Relaxed structures: I-42m Zr3GeO8(001) on Fm-3m CaO(100)

1 cell of Zr3GeO8(001) on 2 of CaO(100), with [100] along [001]; the film is strained by −4.3% and −4.3% in the plane and +3.6% along its normal. The learned potential PET-MAD placed the film on the substrate, for up to three pairs of terminations. DFT then relaxed up to 6 Å on each side of the interface, with the rest of the substrate held and the rest of the film rigid, and the same atoms of each slab alone.

The interface (16 Ca, 4 Ge, 48 O and 12 Zr atoms), relaxed in r2SCAN+rVV10:
80
Lattice="3.3892 3.3892 0 -3.3892 3.3892 0 0 0 53.76" pbc="T T F"
Ca -1.694 5.081 6.846
Ca 1.695 5.081 6.846
O -0.001 3.386 6.877
O -0.001 6.775 6.877
O 1.694 1.694 9.222
Ca -3.388 3.388 9.211
Ca 0.001 3.388 9.211
O 1.694 5.084 9.222
O 0 0 11.603
Ca -1.695 1.695 11.603
Ca 1.695 1.695 11.603
O 0 3.389 11.603
Ca 0 0 14
O -1.695 1.695 14
O 1.695 1.695 14
Ca 0 3.389 14
O 0 0 16.396
Ca -1.695 1.695 16.396
Ca 1.695 1.695 16.396
O 0 3.389 16.396
Ca 0 0 18.793
O -1.695 1.695 18.793
O 1.695 1.695 18.793
Ca 0 3.389 18.793
Ca -1.691 1.691 21.186
O 0.002 3.39 21.183
Ca -1.695 5.08 21.186
O 0.001 6.772 21.184
O -1.675 1.689 23.568
O 1.681 1.688 23.569
Ca 0.003 3.387 23.552
Ca 0.002 6.767 23.554
O 0.006 3.583 25.918
O 0.004 6.682 25.931
Zr -1.689 3.491 26.914
Zr 1.699 3.491 26.917
O -1.365 1.798 27.88
O 1.379 1.796 27.881
O 0.009 3.718 28.687
O 0.006 6.658 28.693
Zr 0.008 1.797 29.626
Ge 0.008 5.186 29.635
O -1.459 5.184 30.586
O 1.475 5.185 30.585
O 0.008 3.148 31.35
O 0.008 0.444 31.351
Zr -1.686 3.49 32.34
Zr 1.703 3.489 32.338
O -1.345 5.185 33.334
O 1.355 5.183 33.331
O 0.014 0.334 34.083
O -0.005 3.256 34.084
Ge 0.008 1.795 35.046
Zr 0.008 5.184 35.046
O -1.454 1.783 36.009
O 1.469 1.8 36.008
O 0.007 3.83 36.759
O 0.008 6.531 36.76
Zr -1.687 3.489 37.752
Zr 1.703 3.49 37.754
O -1.345 1.796 38.747
O 1.355 1.794 38.745
O 0.014 3.723 39.496
O -0.005 6.645 39.497
Zr 0.008 1.795 40.459
Ge 0.008 5.184 40.46
O -1.454 5.172 41.422
O 1.469 5.189 41.422
O 0.006 0.449 42.189
O 0.01 3.136 42.192
Zr -1.686 3.49 43.17
Zr 1.702 3.493 43.171
O -1.338 5.186 44.129
O 1.324 5.186 44.123
O -0.006 0.341 45.043
O -0.009 3.254 45.045
Zr -0.004 5.186 45.837
Ge -0.004 1.797 46.057
O -1.593 1.797 46.83
O 1.584 1.799 46.832

The strained slab of I-42m Zr3GeO8(001) alone (4 Ge, 32 O and 12 Zr atoms), relaxed in r2SCAN+rVV10:
48
Lattice="3.3892 3.3892 0 -3.3892 3.3892 0 0 0 34.56" pbc="T T F"
O 0.015 3.603 6.818
O 0.014 6.72 6.818
Zr -1.68 3.467 7.831
Zr 1.709 3.467 7.832
O -1.36 1.773 8.795
O 1.39 1.772 8.795
O 0.016 3.691 9.609
O 0.014 6.633 9.609
Zr 0.016 1.773 10.543
Ge 0.016 5.162 10.552
O -1.451 5.162 11.502
O 1.483 5.163 11.501
O 0.016 0.421 12.266
O 0.016 3.125 12.268
Zr -1.678 3.471 13.256
Zr 1.711 3.47 13.254
O -1.337 5.167 14.249
O 1.363 5.164 14.247
O 0.022 0.315 14.999
O 0.004 3.237 14.999
Ge 0.016 1.776 15.962
Zr 0.017 5.165 15.962
O -1.446 1.765 16.924
O 1.477 1.781 16.924
O 0.015 3.811 17.675
O 0.017 6.512 17.675
Zr -1.678 3.47 18.668
Zr 1.711 3.471 18.669
O -1.337 1.777 19.663
O 1.363 1.775 19.66
O 0.022 3.705 20.412
O 0.004 6.626 20.413
Zr 0.017 1.776 21.375
Ge 0.016 5.165 21.375
O -1.446 5.154 22.338
O 1.477 5.171 22.338
O 0.014 0.43 23.105
O 0.019 3.117 23.108
Zr -1.678 3.472 24.086
Zr 1.711 3.474 24.087
O -1.33 5.168 25.044
O 1.332 5.167 25.038
O 0.003 0.322 25.958
O -0.001 3.235 25.961
Zr 0.004 5.168 26.752
Ge 0.004 1.778 26.973
O -1.585 1.778 27.746
O 1.592 1.78 27.748

The strained slab of I-42m Zr3GeO8(001) alone (4 Ge, 32 O and 12 Zr atoms), relaxed in r2SCAN+rVV10:
48
Lattice="3.3892 3.3892 0 -3.3892 3.3892 0 0 0 34.56" pbc="T T F"
O 0.018 3.094 6.821
O 0.027 6.279 6.809
Ge 0.023 4.693 7.57
Zr 0.025 1.301 7.811
O -1.424 4.673 8.595
O 1.475 4.657 8.588
O 0.031 6.741 9.501
O 0.021 2.616 9.578
Zr -1.648 3.224 10.486
Zr 1.7 3.221 10.468
O -1.316 4.917 11.456
O 1.372 4.905 11.453
O 0.039 0.07 12.227
O 0.02 2.995 12.243
Ge 0.031 1.53 13.187
Zr 0.031 4.919 13.187
O -1.431 1.519 14.149
O 1.492 1.536 14.149
O 0.03 3.565 14.9
O 0.031 6.266 14.901
Zr -1.664 3.225 15.893
Zr 1.726 3.225 15.895
O -1.322 1.532 16.888
O 1.378 1.529 16.886
O 0.037 3.459 17.637
O 0.018 6.38 17.638
Zr 0.031 1.53 18.6
Ge 0.031 4.919 18.601
O -1.431 4.908 19.563
O 1.492 4.925 19.563
O 0.03 0.176 20.313
O 0.031 2.877 20.314
Zr -1.663 3.225 21.308
Zr 1.726 3.225 21.306
O -1.322 4.921 22.302
O 1.378 4.918 22.299
O 0.03 0.062 23.057
O 0.025 2.998 23.059
Ge 0.03 1.53 24.007
Zr 0.03 4.92 24.017
O -1.439 1.529 24.953
O 1.498 1.532 24.953
O 0.03 3.547 25.764
O 0.032 6.295 25.764
Zr -1.665 3.23 26.725
Zr 1.725 3.229 26.724
O -1.793 4.924 27.751
O 1.85 4.923 27.752
